Relaxed point defects in CuO2Sr2Cl (R-3m)

Each is one defect in a periodic cell, named by the atoms that it adds and removes. Nearby atoms may have rearranged, and its site needn't be the most stable one. Unless it was free, the lattice is the bulk crystal's, which may come from another functional.

One Cl vacancy (Cl7Cu8O16Sr16, charge +1), relaxed in r2SCAN:
47
Lattice="-8.0235 -6.9485 0 8.0235 -6.9485 0 2.0059 -5.7904 9.1528" pbc="T T T"
Cu 0.069 -13.848 0.034
Cu -3.986 -7.017 0.037
Cu -0.069 -6.952 0.038
O -2.013 -3.392 1.741
O 0.029 -13.869 1.832
O 2.089 -10.463 1.756
O -2.007 -10.397 1.804
O -3.966 -6.994 1.846
O -0.057 -6.979 1.845
O 3.994 -6.928 1.773
O 1.922 -3.519 1.761
Sr -4.095 -9.34 2.333
Sr 0.074 -9.329 2.318
Sr -2.007 -12.732 2.443
Sr -2.016 -5.687 2.354
Sr 2.049 -12.755 2.486
Sr 4.023 -9.231 2.477
Sr 1.972 -5.812 2.464
Sr -0.009 -2.288 2.472
Cl 2.101 -15.061 4.582
Cl 4.053 -11.642 4.581
Cl -3.968 -11.528 4.561
Cl -0.034 -11.52 4.561
Cl 1.923 -8.107 4.563
Cl 6.02 -8.106 4.571
Cl -0.034 -4.683 4.573
Sr 2.047 -17.357 6.676
Sr -0.004 -13.926 6.661
Sr 1.972 -10.418 6.654
Sr 6.019 -10.431 6.694
Sr 4.023 -6.975 6.67
Sr 3.941 -13.837 6.82
Sr -1.99 -10.527 6.784
Sr 0.086 -6.873 6.803
O 4.076 -16.187 7.304
O 6.02 -12.769 7.319
O 3.985 -9.293 7.315
O -0.04 -9.222 7.289
O 0.024 -16.235 7.35
O -1.996 -12.823 7.393
O 1.933 -12.707 7.392
O 2.1 -5.746 7.387
Cu 0.008 -16.213 9.148
Cu 4.091 -16.235 9.111
Cu 6.012 -12.753 9.127
Cu 3.939 -9.305 9.113
Cu -0.027 -9.201 9.096

One Cl vacancy (Cl7Cu8O16Sr16, charge -1), relaxed in r2SCAN:
47
Lattice="-8.0235 -6.9485 0 8.0235 -6.9485 0 2.0059 -5.7904 9.1528" pbc="T T T"
Cu 1.97 -10.404 0.023
Cu -1.994 -3.498 0.028
Cu 2.032 -3.48 0.029
O -0.012 -13.897 1.766
O -2.008 -10.435 1.791
O 1.967 -10.403 1.827
O -4.025 -6.937 1.768
O 0.021 -6.94 1.767
O 4.02 -6.945 1.788
O -2.006 -3.5 1.834
O 2.037 -3.462 1.83
Sr 1.997 -12.733 2.431
Sr 4.004 -9.275 2.425
Sr 2.011 -5.788 2.445
Sr 0.004 -2.323 2.43
Sr -2.003 -12.737 2.458
Sr -3.962 -9.228 2.531
Sr -0.051 -9.229 2.536
Sr -2.001 -5.849 2.513
Cl 1.931 -15.056 4.563
Cl 0.037 -11.651 4.575
Cl -4.045 -11.646 4.578
Cl 3.98 -11.514 4.561
Cl 2.087 -8.109 4.574
Cl 6.019 -8.107 4.569
Cl 0.037 -4.571 4.564
Sr 4.065 -13.932 6.596
Sr -2.004 -10.369 6.627
Sr -0.042 -6.989 6.607
Sr 2.005 -17.379 6.693
Sr 0.013 -13.89 6.711
Sr 2.019 -10.432 6.71
Sr 6.022 -10.425 6.679
Sr 4.014 -6.949 6.713
O -0.001 -16.218 7.343
O 2.049 -12.76 7.311
O -2.003 -12.718 7.31
O 6.024 -12.729 7.339
O 1.979 -5.811 7.313
O 3.997 -16.222 7.372
O 0.018 -9.279 7.377
O 4.029 -9.271 7.378
Cu 0.001 -16.218 9.145
Cu -2.012 -12.725 9.117
Cu 2.05 -12.744 9.116
Cu 6.028 -12.729 9.137
Cu 1.983 -5.809 9.115

One Sr vacancy (Cl8Cu8O16Sr15, charge -2), relaxed in r2SCAN:
47
Lattice="-8.0235 -6.9485 0 8.0235 -6.9485 0 2.0059 -5.7904 9.1528" pbc="T T T"
Cu -2.017 -10.667 0.089
Cu -4.182 -6.807 0.098
Cu 0.163 -6.833 0.077
O -0.007 -13.905 1.784
O 2.014 -10.444 1.785
O 4.019 -6.941 1.772
O 1.978 -3.462 1.784
O -1.99 -3.449 1.782
O -2.022 -10.438 1.883
O -4.024 -6.92 1.898
O -0.003 -6.939 1.877
Sr -4.025 -9.253 2.415
Sr -0.003 -9.272 2.403
Sr 4.008 -9.257 2.408
Sr -2.006 -5.775 2.423
Sr 2.019 -5.778 2.425
Sr -1.997 -12.762 2.496
Sr 1.97 -12.746 2.511
Sr 0.002 -2.295 2.505
Cl 2.06 -15.126 4.529
Cl -4.022 -11.584 4.522
Cl 4.018 -11.556 4.518
Cl 0.008 -11.492 4.518
Cl 5.943 -8.169 4.514
Cl -1.983 -8.083 4.526
Cl 2.004 -8.088 4.516
Cl 0.003 -4.643 4.535
Sr 3.974 -13.909 6.632
Sr -1.972 -10.417 6.64
Sr 1.983 -10.417 6.646
Sr 4.061 -6.944 6.649
Sr 2.042 -17.385 6.694
Sr 5.992 -10.433 6.686
Sr 0.002 -6.904 6.674
O 4.052 -16.201 7.334
O 5.998 -12.782 7.311
O 0.008 -9.208 7.337
O 3.986 -9.244 7.334
O 2.031 -5.838 7.321
O 0.002 -16.711 7.498
O -2.357 -12.496 7.499
O 2.377 -12.504 7.482
Cu 4.048 -16.23 9.131
Cu 6.014 -12.767 9.116
Cu 0.009 -9.217 9.131
Cu 3.98 -9.246 9.131
Cu 2.007 -5.827 9.125

One Sr vacancy (Cl8Cu8O16Sr15, charge -1, atomic moments summing to 1 μB), relaxed in r2SCAN:
47
Lattice="-8.0235 -6.9485 0 8.0235 -6.9485 0 2.0059 -5.7904 9.1528" pbc="T T T"
Cu -2.009 -10.628 0.083
Cu 0.125 -6.869 0.059
Cu -4.145 -6.828 0.083
O -0.003 -13.893 1.773
O 2.01 -10.443 1.786
O -0.015 -6.952 1.845
O 4.011 -6.933 1.768
O -1.995 -3.461 1.775
O 1.988 -3.467 1.783
O -2.02 -10.426 1.863
O -4.009 -6.924 1.869
Sr 4.013 -9.259 2.428
Sr -1.997 -12.77 2.517
Sr 1.973 -12.738 2.529
Sr -4.033 -9.257 2.464
Sr 0.012 -9.285 2.459
Sr -2.003 -5.76 2.471
Sr 2.014 -5.779 2.451
Sr -0.004 -2.295 2.492
Cl 2.074 -15.126 4.519
Cl -4.016 -11.591 4.531
Cl 4.009 -11.568 4.535
Cl 0.004 -11.485 4.518
Cl 5.928 -8.176 4.502
Cl -1.984 -8.076 4.539
Cl 1.999 -8.082 4.525
Cl 0.003 -4.642 4.543
Sr 3.988 -13.919 6.624
Sr -1.965 -10.406 6.629
Sr 1.979 -10.406 6.63
Sr 4.052 -6.959 6.629
Sr 2.05 -17.373 6.66
Sr 5.975 -10.423 6.653
Sr 0.006 -6.91 6.67
O 4.055 -16.211 7.34
O 5.998 -12.763 7.314
O 3.98 -9.252 7.338
O 0.007 -9.21 7.331
O 2.037 -5.816 7.316
O 0.001 -16.681 7.507
O -2.326 -12.522 7.499
O 2.335 -12.536 7.481
Cu 4.048 -16.233 9.136
Cu 6.007 -12.746 9.115
Cu 3.98 -9.252 9.133
Cu 0.005 -9.229 9.126
Cu 2.024 -5.802 9.119

One interstitial O atom (Cl8Cu8O17Sr16, charge -2), relaxed in r2SCAN:
49
Lattice="-8.0235 -6.9485 0 8.0235 -6.9485 0 2.0059 -5.7904 9.1528" pbc="T T T"
Cu -4.317 -6.72 0.045
Cu 0.321 -6.74 0.038
Cu -2.031 -10.772 0.116
O -2.006 -8.08 0.736
O -0.037 -14.003 1.791
O 1.898 -10.361 1.763
O 4.062 -7.061 1.768
O 0.309 -6.723 1.85
O -1.992 -3.501 1.75
O 2.1 -3.394 1.758
O -2.036 -10.749 1.929
O -4.312 -6.692 1.855
Sr -3.831 -9.08 2.135
Sr -0.205 -9.11 2.122
Sr -1.994 -5.968 2.102
Sr 3.979 -9.356 2.431
Sr 2.225 -5.684 2.507
Sr 0.043 -2.392 2.479
Sr -1.999 -12.931 2.624
Sr 1.79 -12.639 2.576
Cl -1.995 -8.073 4.479
Cl 1.982 -15.088 4.606
Cl -3.982 -11.589 4.649
Cl 4.003 -11.566 4.565
Cl 5.984 -8.235 4.618
Cl 2.04 -8.101 4.563
Cl 0.025 -4.63 4.58
Cl -0.05 -11.587 4.689
Sr 4.001 -13.898 6.59
Sr -2.012 -10.405 6.647
Sr 2.014 -10.416 6.63
Sr 0.011 -6.949 6.603
Sr 1.995 -17.373 6.681
Sr 6.024 -10.465 6.682
Sr 4.01 -6.953 6.68
O 4.009 -16.194 7.316
O 6.025 -12.797 7.304
O 4.023 -9.276 7.318
O 0.005 -9.244 7.307
O 1.991 -5.809 7.332
O -2.119 -12.658 7.401
O 2.14 -12.664 7.392
O -0.013 -16.368 7.464
Sr 0.008 -13.897 7.542
Cu 3.985 -16.197 9.12
Cu 6.047 -12.818 9.115
Cu 4.038 -9.256 9.118
Cu 0.009 -9.24 9.108
Cu 1.978 -5.841 9.14

One interstitial Cl atom (Cl9Cu8O16Sr16, charge +1), loosely relaxed in r2SCAN:
49
Lattice="-8.0235 -6.9485 0 8.0235 -6.9485 0 2.0059 -5.7904 9.1528" pbc="T T T"
Cu -1.983 -10.479 0.013
Cu -4.007 -7.168 0.034
Cu 1.97 -10.413 0.118
Cu 4.01 -6.914 0.072
Cu -7.799 -6.843 0.076
O -2.084 -3.34 1.658
O -2.038 -10.451 1.809
O -4.077 -6.962 1.795
O -0.031 -6.965 1.767
O 1.836 -3.563 1.761
O 0.034 -13.883 1.852
O 1.936 -10.395 1.913
O 3.986 -6.919 1.864
Sr -2.029 -5.704 2.238
Sr -4.139 -9.387 2.287
Sr -1.996 -12.743 2.504
Sr 3.943 -9.215 2.53
Sr 1.954 -5.829 2.53
Sr -0.042 -2.29 2.482
Sr 2.01 -12.724 2.578
Sr -0.095 -9.257 2.555
Cl -2.543 -7.803 4.109
Cl 1.992 -15.109 4.538
Cl -3.956 -11.558 4.603
Cl 4.075 -11.539 4.552
Cl 6.04 -8.164 4.558
Cl 2.025 -8.072 4.64
Cl -0.03 -4.686 4.598
Cl -0.039 -11.692 4.657
Cl -1.05 -8.664 5.763
Sr 2.084 -17.292 6.617
Sr 2.059 -10.562 6.554
Sr 4.047 -7.081 6.614
Sr 0.092 -14.01 6.67
Sr 4.138 -13.927 6.712
Sr 6.021 -10.41 6.692
Sr -2.22 -10.797 7.034
Sr 0.237 -6.566 7.038
O 2.092 -12.816 7.321
O 3.949 -9.359 7.324
O 0.06 -9.291 7.287
O 0.047 -16.308 7.367
O -1.963 -13.089 7.404
O 6.077 -12.685 7.428
O 2.35 -5.616 7.434
O 4.032 -16.215 7.469
Cu -0.189 -9.079 9.049
Cu 2.042 -12.786 9.119
Cu 3.865 -9.364 9.116

One interstitial Sr atom (Cl8Cu8O16Sr17, charge +1, atomic moments summing to 0.6 μB), loosely relaxed in r2SCAN:
49
Lattice="-8.0235 -6.9485 0 8.0235 -6.9485 0 2.0059 -5.7904 9.1528" pbc="T T T"
Cu 0.046 -13.872 0.036
Cu 1.967 -10.449 0.04
Cu 3.673 -6.855 0.023
Cu 1.948 -3.727 0.041
Sr -1.602 -7.668 0.108
Cu -2.033 -3.609 0.075
O -1.939 -10.241 1.693
O -0.104 -6.943 1.735
O 0.009 -13.871 1.838
O 1.98 -10.429 1.843
O -3.871 -6.951 1.751
O 3.972 -6.892 1.836
O -2.035 -3.53 1.873
O 2.014 -3.513 1.857
Sr -2.035 -12.681 2.347
Sr 2.048 -12.742 2.449
Sr 3.989 -9.223 2.409
Sr -0.001 -2.336 2.395
Sr -4.041 -9.303 2.5
Sr 1.979 -5.795 2.607
Sr 0.086 -9.252 2.658
Sr -2.008 -5.705 2.809
Cl 2.064 -15.098 4.503
Cl -0.037 -11.561 4.526
Cl 5.9 -8.171 4.481
Cl -3.955 -11.589 4.601
Cl 3.909 -11.593 4.634
Cl -2.02 -8.151 4.656
Cl 1.993 -8.128 4.67
Cl 0.004 -4.605 4.678
Sr -0.069 -13.985 6.182
Sr 2.007 -17.401 6.7
Sr -2.034 -10.464 6.729
Sr 5.944 -10.47 6.741
Sr 3.995 -7.016 6.727
Sr 3.934 -13.916 6.763
Sr 1.981 -10.508 6.767
Sr -0.035 -6.996 6.85
O -0.025 -16.153 7.277
O 3.99 -16.251 7.393
O -1.903 -12.855 7.363
O 5.973 -12.782 7.365
O -0.028 -9.359 7.432
O 3.964 -9.296 7.38
O 2.017 -5.808 7.393
O 1.783 -12.88 7.475
Cu -0.004 -16.291 9.064
Cu -2.248 -12.692 9.132
Cu 2.988 -12.253 9.148

O in place of one Sr atom (Cl8Cu8O17Sr15, charge -2, atomic moments summing to 1.9 μB), relaxed in r2SCAN:
48
Lattice="-8.0235 -6.9485 0 8.0235 -6.9485 0 2.0059 -5.7904 9.1528" pbc="T T T"
Cu 0.297 -6.76 0.034
O -2.211 -8.203 0.764
O -0.031 -13.974 1.698
O -2.08 -10.637 1.684
O 1.912 -10.385 1.691
O 4.035 -7.018 1.697
O -4.224 -6.825 1.686
O -2.006 -3.518 1.716
O 2.048 -3.416 1.746
O 0.173 -6.819 1.851
Sr -0.151 -9.174 2.197
Sr -2.009 -5.917 2.215
Sr -2.008 -12.826 2.425
Sr 1.885 -12.7 2.422
Sr 3.974 -9.324 2.35
Sr -3.961 -9.183 2.387
Sr 2.13 -5.728 2.426
Sr 0.006 -2.363 2.435
Cl 4.016 -11.596 4.431
Cl -0.05 -11.421 4.43
Cl 2.031 -15.11 4.473
Cl -3.974 -11.572 4.52
Cl 5.937 -8.205 4.475
Cl -1.984 -8.083 4.465
Cl 2.023 -8.094 4.47
Cl -0.009 -4.62 4.513
Sr 3.97 -13.903 6.543
Sr 1.974 -17.353 6.648
Sr 5.973 -10.46 6.645
Sr -1.986 -10.443 6.62
Sr 1.997 -10.418 6.561
Sr 0.009 -6.935 6.571
Sr 4.048 -6.945 6.598
O 6.016 -12.806 7.238
O 2.016 -5.813 7.246
O 4.022 -16.216 7.251
O 0.003 -9.23 7.276
O 3.993 -9.236 7.296
O 2.4 -12.491 7.418
O -0.049 -16.647 7.588
O -2.344 -12.539 7.553
Cu 3.982 -16.171 9.047
Cu 6.011 -12.831 9.044
Cu 1.991 -5.869 9.047
Cu -0.142 -15.68 9.09
Cu -1.617 -13.068 9.095
Cu 0.014 -9.251 9.072
Cu 4.011 -9.229 9.098

O in place of one Sr atom (Cl8Cu8O17Sr15, charge -1, atomic moments summing to 2.8 μB), loosely relaxed in r2SCAN:
48
Lattice="-8.0235 -6.9485 0 8.0235 -6.9485 0 2.0059 -5.7904 9.1528" pbc="T T T"
O -2.011 -8.094 0.659
O -0.01 -13.938 1.689
O -2.024 -10.54 1.687
O 1.951 -10.382 1.706
O 4.027 -6.98 1.681
O 0.09 -6.871 1.695
O -4.113 -6.844 1.701
O -1.991 -3.515 1.743
O 2.047 -3.426 1.722
Sr 2.055 -5.764 2.339
Sr -1.998 -12.784 2.393
Sr 1.94 -12.702 2.394
Sr 4.004 -9.286 2.376
Sr -3.956 -9.198 2.372
Sr -0.069 -9.227 2.369
Sr -1.998 -5.849 2.38
Sr 0.015 -2.323 2.438
Cl 2.089 -15.105 4.445
Cl -0.034 -11.46 4.442
Cl -3.99 -11.588 4.481
Cl 4 -11.584 4.491
Cl 5.925 -8.187 4.454
Cl -1.989 -8.084 4.501
Cl 1.998 -8.082 4.461
Cl 0.017 -4.646 4.507
Sr 2.015 -17.363 6.613
Sr 3.957 -13.891 6.605
Sr -1.991 -10.428 6.613
Sr 1.991 -10.422 6.601
Sr 6.01 -10.415 6.624
Sr 0.017 -6.952 6.608
Sr 4.05 -6.952 6.567
O 6.013 -12.763 7.23
O 2.031 -5.812 7.238
O 4.027 -16.206 7.264
O 4.002 -9.251 7.279
O 0 -9.25 7.299
O 0 -16.614 7.573
O -2.333 -12.543 7.563
O 2.31 -12.536 7.558
Cu 6.031 -12.791 9.032
Cu 2.007 -5.848 9.041
Cu 3.988 -16.167 9.061
Cu -0.017 -15.658 9.067
Cu -1.549 -12.998 9.083
Cu 1.505 -12.995 9.081
Cu 0.012 -9.265 9.098
Cu 4.019 -9.22 9.076

O in place of one Sr atom (Cl8Cu8O17Sr15, charge -3, atomic moments summing to 1 μB), loosely relaxed in r2SCAN:
48
Lattice="-8.0235 -6.9485 0 8.0235 -6.9485 0 2.0059 -5.7904 9.1528" pbc="T T T"
Cu -3.808 -7.122 0.006
Cu 0.342 -6.759 0.006
O -2.337 -8.269 0.702
O -0.035 -13.987 1.724
O 1.904 -10.369 1.684
O 4.034 -7.024 1.687
O -2.004 -3.516 1.706
O 2.023 -3.43 1.742
O -2.065 -10.672 1.826
O 0.187 -6.831 1.815
O -4.236 -6.79 1.853
Sr -0.206 -9.191 2.145
Sr -2.024 -5.946 2.142
Sr 3.972 -9.336 2.337
Sr -3.934 -9.177 2.333
Sr 2.137 -5.726 2.425
Sr 0 -2.377 2.448
Sr -2.013 -12.841 2.483
Sr 1.864 -12.671 2.452
Cl 4.023 -11.558 4.448
Cl 2.018 -15.129 4.484
Cl -4.005 -11.581 4.538
Cl -0.013 -11.401 4.458
Cl 5.925 -8.23 4.469
Cl -1.955 -8.063 4.457
Cl 2.026 -8.072 4.458
Cl -0.003 -4.643 4.503
Sr 3.994 -13.911 6.5
Sr -1.975 -10.452 6.611
Sr 2.009 -10.398 6.553
Sr 0.026 -6.925 6.57
Sr 4.081 -6.933 6.623
Sr 1.986 -17.34 6.669
Sr 5.982 -10.439 6.656
O 4.042 -16.195 7.246
O 6.026 -12.81 7.227
O 0.012 -9.215 7.268
O 3.994 -9.23 7.296
O 2.021 -5.812 7.274
O -2.289 -12.539 7.447
O 2.473 -12.468 7.395
O -0.038 -16.64 7.488
Cu 3.986 -16.158 9.04
Cu 6.014 -12.828 9.032
Cu -0.118 -15.874 9.14
Cu 0.022 -9.241 9.063
Cu 4.003 -9.23 9.096
Cu 1.987 -5.87 9.074

O in place of one Cu atom (Cl8Cu7O17Sr16, charge +1), loosely relaxed in r2SCAN:
48
Lattice="-8.0235 -6.9485 0 8.0235 -6.9485 0 2.0059 -5.7904 9.1528" pbc="T T T"
Cu -2.132 -10.34 0.027
O -0.023 -12.671 1.023
O -0.017 -13.973 1.706
O -4.01 -6.943 1.749
O -2.097 -10.314 1.805
O 2.091 -10.339 1.774
O 0.01 -6.961 1.758
O 3.986 -6.926 1.753
O -1.991 -3.493 1.752
O 1.979 -3.5 1.76
Sr -2.015 -12.679 2.403
Sr 1.99 -12.697 2.38
Sr 0.008 -9.297 2.441
Sr -0.002 -2.321 2.441
Sr -4.085 -9.238 2.537
Sr 4.065 -9.231 2.493
Sr -1.995 -5.807 2.47
Sr 1.995 -5.8 2.546
Cl 1.972 -15.051 4.547
Cl 0.013 -11.622 4.528
Cl 4.009 -11.613 4.534
Cl 2.006 -8.212 4.526
Cl -2.001 -8.119 4.543
Cl 6.043 -8.11 4.53
Cl -0.03 -4.608 4.547
Cl -3.99 -11.578 4.564
Sr 0.009 -13.956 6.623
Sr 4.01 -13.96 6.613
Sr -1.996 -10.477 6.593
Sr 2.009 -10.479 6.624
Sr 6.022 -10.469 6.609
Sr 3.987 -7.001 6.65
Sr 0.027 -7.004 6.655
Sr 2.003 -17.587 7.105
O 2.008 -5.97 7.122
O -1.977 -12.777 7.338
O 2.014 -12.797 7.336
O 5.992 -12.773 7.339
O 0.005 -9.361 7.34
O 4.016 -9.357 7.345
O 4.072 -16.255 7.375
O -0.051 -16.244 7.405
Cu 4.137 -16.152 9.15
Cu -1.967 -12.759 9.119
Cu 2.018 -12.769 9.123
Cu 5.96 -12.745 9.121
Cu -0.007 -9.345 9.12
Cu 4.018 -9.344 9.128

O in place of one Cu atom (Cl8Cu7O17Sr16, charge -1), loosely relaxed in r2SCAN:
48
Lattice="-8.0235 -6.9485 0 8.0235 -6.9485 0 2.0059 -5.7904 9.1528" pbc="T T T"
Cu -2.037 -10.379 0.012
Cu 2.027 -10.429 0.034
Cu -3.97 -6.953 0.038
Cu 0.015 -6.946 0.046
Cu 3.934 -6.949 0.049
Cu -2.051 -3.478 0.025
Cu 2.003 -3.555 0.102
O -1.992 -10.402 1.803
O 1.982 -10.448 1.826
O -4.008 -6.971 1.835
O 3.943 -6.956 1.849
O -2.061 -3.461 1.819
O 0.024 -6.922 1.85
O 2.007 -3.519 1.899
O -0.014 -13.913 2.061
Sr -1.977 -12.773 2.434
Sr 1.942 -12.797 2.482
Sr -4.006 -9.284 2.502
Sr 0.003 -9.262 2.482
Sr 3.971 -9.272 2.508
Sr -2.015 -5.775 2.476
Sr -0.026 -2.273 2.472
Sr 2.002 -5.796 2.692
Cl -3.815 -11.492 4.539
Cl 0.008 -11.556 4.631
Cl 3.979 -11.621 4.62
Cl 1.982 -8.324 4.57
Cl -1.995 -8.077 4.606
Cl -0.207 -4.526 4.559
Cl 2.05 -15.114 4.661
Cl 5.904 -8.114 4.663
O 2.038 -5.778 6.212
Sr -0.012 -13.904 6.66
Sr 4.008 -13.914 6.726
Sr 1.99 -10.451 6.736
Sr -1.99 -10.425 6.694
Sr 5.976 -10.422 6.724
Sr -0.001 -6.93 6.743
Sr 1.998 -17.38 6.808
Sr 3.993 -6.962 6.857
O -0.044 -16.201 7.366
O 4.042 -16.226 7.389
O 1.992 -12.776 7.395
O -1.981 -12.732 7.391
O 5.991 -12.733 7.399
O 0.004 -9.265 7.38
O 3.975 -9.31 7.454
O 1.952 -5.807 7.742

Cl in place of one Sr atom (Cl9Cu8O16Sr15, charge -1, atomic moments summing to 1.9 μB), loosely relaxed in r2SCAN:
48
Lattice="-8.0235 -6.9485 0 8.0235 -6.9485 0 2.0059 -5.7904 9.1528" pbc="T T T"
Cu 0.13 -6.823 -0.001
Cu -4.252 -6.69 0.022
O 4.034 -6.925 1.719
O 2.013 -3.474 1.741
O 0.047 -13.901 1.752
O -1.924 -10.488 1.817
O 2.026 -10.415 1.764
O 0.008 -6.924 1.774
O -4.013 -6.828 1.828
O -1.954 -3.422 1.756
Sr -3.959 -9.229 2.286
Sr 0.024 -9.26 2.427
Sr 4.04 -9.24 2.391
Sr 2.052 -5.763 2.431
Sr -1.991 -5.721 2.427
Sr -1.962 -12.791 2.499
Sr 1.988 -12.71 2.544
Sr 0.051 -2.297 2.487
Cl -3.954 -11.586 4.435
Cl 2.122 -15.159 4.469
Cl 0.016 -11.486 4.517
Cl 4.037 -11.513 4.499
Cl 6.008 -8.175 4.488
Cl -1.96 -8.002 4.45
Cl 2.022 -8.05 4.48
Cl 0.04 -4.64 4.48
Sr 3.958 -13.857 6.515
Sr -1.951 -10.224 6.515
Sr -5.769 -10.551 6.61
Sr 6.036 -10.402 6.635
Sr 1.958 -10.338 6.563
Sr 4.158 -7.003 6.597
Sr 0.019 -6.795 6.668
O 4.077 -16.083 7.325
O 5.941 -12.744 7.275
O 3.969 -9.309 7.306
O 0.026 -9.115 7.317
O 2.14 -5.936 7.306
O 2.3 -12.483 7.428
O 0.169 -17.182 7.505
O -2.69 -12.146 7.499
Cl -1.19 -14.618 8.549
Cu 4.067 -16.139 9.118
Cu 5.98 -12.735 9.072
Cu 3.929 -9.309 9.099
Cu 0.051 -9.165 9.111
Cu 2.106 -5.874 9.103
Cu 0.067 -16.538 9.15

Cl in place of one Sr atom (Cl9Cu8O16Sr15, charge -3), loosely relaxed in r2SCAN:
48
Lattice="-8.0235 -6.9485 0 8.0235 -6.9485 0 2.0059 -5.7904 9.1528" pbc="T T T"
Cu -1.747 -11.22 0
Cu 2.107 -10.242 0.03
Cu 0.187 -0.266 0.104
O -1.904 -10.526 1.697
O -4.053 -6.777 1.703
O 2.017 -3.491 1.698
O 2.036 -10.385 1.833
O -0.009 -6.913 1.775
O 4.034 -6.935 1.767
O -1.941 -3.381 1.763
O 0.059 -13.931 1.898
Sr -3.93 -9.198 1.959
Sr -2.015 -5.72 2.318
Sr -0.006 -9.238 2.35
Sr 4.049 -9.227 2.441
Sr 2.023 -5.778 2.411
Sr -1.963 -12.792 2.511
Sr 0.096 -2.332 2.542
Sr 1.992 -12.695 2.587
Cl 2.227 -15.187 4.409
Cl -3.975 -11.555 4.395
Cl -2.024 -7.994 4.362
Cl -0.009 -4.676 4.433
Cl 4.062 -11.483 4.483
Cl -0.039 -11.412 4.524
Cl 6.059 -8.188 4.495
Cl 2.027 -8.018 4.487
Sr 3.828 -13.737 6.529
Sr -1.962 -10.07 6.531
Sr 1.923 -10.25 6.593
Sr 6.155 -10.381 6.715
Sr 4.324 -7.05 6.667
Sr 0.035 -6.561 6.823
Sr -5.418 -10.817 6.958
O 5.828 -12.704 7.31
O 4.006 -9.374 7.252
O -0.007 -8.967 7.323
O 4.112 -15.905 7.386
O 2.136 -12.405 7.366
O -3.064 -11.861 7.458
O 8.339 -10.842 7.531
O 2.268 -6.252 7.464
Cl -1.211 -14.716 8.167
Cu 3.918 -9.376 9.049
Cu 5.909 -12.726 9.114
Cu 2.082 -12.544 9.125
Cu -2.542 -12.159 9.146
Cu 0.039 -9.062 9.115

Cl in place of one Sr atom (Cl9Cu8O16Sr15, charge -2, atomic moments summing to 0.9 μB), loosely relaxed in r2SCAN:
48
Lattice="-8.0235 -6.9485 0 8.0235 -6.9485 0 2.0059 -5.7904 9.1528" pbc="T T T"
Cu -1.928 -10.758 0.007
Cu 0.143 -6.801 0.024
Cu -4.249 -6.705 0.012
O 4.049 -6.934 1.726
O 2.017 -3.466 1.75
O 0.047 -13.901 1.765
O -1.929 -10.489 1.828
O 2.035 -10.422 1.767
O 0.001 -6.925 1.825
O -4.026 -6.822 1.833
O -1.958 -3.419 1.762
Sr -3.964 -9.221 2.267
Sr 0.032 -9.246 2.39
Sr 4.035 -9.242 2.39
Sr 2.036 -5.778 2.384
Sr -1.981 -5.736 2.392
Sr -1.957 -12.788 2.487
Sr 1.983 -12.708 2.539
Sr 0.055 -2.299 2.474
Cl -3.967 -11.581 4.422
Cl -1.972 -8.013 4.446
Cl 2.126 -15.155 4.469
Cl 0.015 -11.467 4.511
Cl 4.043 -11.519 4.491
Cl 6.006 -8.175 4.478
Cl 2.027 -8.055 4.482
Cl 0.039 -4.64 4.477
Sr -1.962 -10.232 6.529
Sr 3.936 -13.835 6.557
Sr -5.774 -10.553 6.629
Sr 1.971 -10.369 6.601
Sr 4.149 -6.992 6.603
Sr 6.027 -10.407 6.655
Sr 0.022 -6.817 6.652
O 4.07 -16.083 7.318
O 5.967 -12.756 7.27
O 3.978 -9.288 7.298
O 0.021 -9.124 7.318
O 2.12 -5.934 7.303
O 2.304 -12.478 7.424
O 0.165 -17.144 7.49
O -2.667 -12.161 7.474
Cl -1.189 -14.592 8.571
Cu 4.065 -16.151 9.115
Cu 5.998 -12.75 9.073
Cu 3.934 -9.304 9.099
Cu 0.044 -9.167 9.114
Cu 2.097 -5.87 9.109

Cl in place of one Cu atom (Cl9Cu7O16Sr16, charge -2), relaxed in r2SCAN:
48
Lattice="-8.0235 -6.9485 0 8.0235 -6.9485 0 2.0059 -5.7904 9.1528" pbc="T T T"
Cu 0.031 -6.94 0.077
Cu 3.917 -6.907 0.112
Cu 1.952 -3.573 0.125
O -1.987 -10.429 1.758
O 1.969 -10.444 1.763
O -4.014 -7.008 1.769
O -2.079 -3.454 1.766
O 0.046 -6.906 1.887
O 3.882 -6.918 1.919
O 1.987 -3.579 1.932
O -0.092 -13.966 2.449
Sr 1.913 -12.813 2.429
Sr -4.012 -9.306 2.427
Sr 0.002 -9.276 2.43
Sr 3.94 -9.278 2.447
Sr -2.049 -5.787 2.388
Sr -2.015 -12.768 2.507
Sr -0.05 -2.328 2.528
Sr 1.966 -5.802 2.941
Cl 1.966 -8.466 4.517
Cl -2.016 -8.078 4.539
Cl -0.404 -4.497 4.53
Cl 2.134 -15.148 4.631
Cl 3.952 -11.643 4.598
Cl -0.006 -11.491 4.647
Cl -3.74 -11.421 4.552
Cl 5.796 -8.181 4.675
O 1.918 -5.831 6.087
Sr -0.045 -6.906 6.532
Sr 2.045 -17.461 6.645
Sr 0.028 -13.943 6.582
Sr 4.02 -13.881 6.729
Sr 1.975 -10.453 6.74
Sr 3.915 -6.911 6.701
Sr -1.984 -10.451 6.76
Sr 5.947 -10.387 6.78
O 0.003 -16.25 7.314
O 4.064 -16.163 7.303
O -1.919 -12.8 7.3
O 0.015 -9.21 7.334
O 1.989 -12.774 7.421
O 6.008 -12.697 7.457
O 3.921 -9.266 7.476
Cl -4.904 -12.088 8.848
Cu 0.002 -16.209 9.114
Cu 4.027 -16.156 9.112
Cu -1.919 -12.818 9.11
Cu -0.035 -9.223 9.128
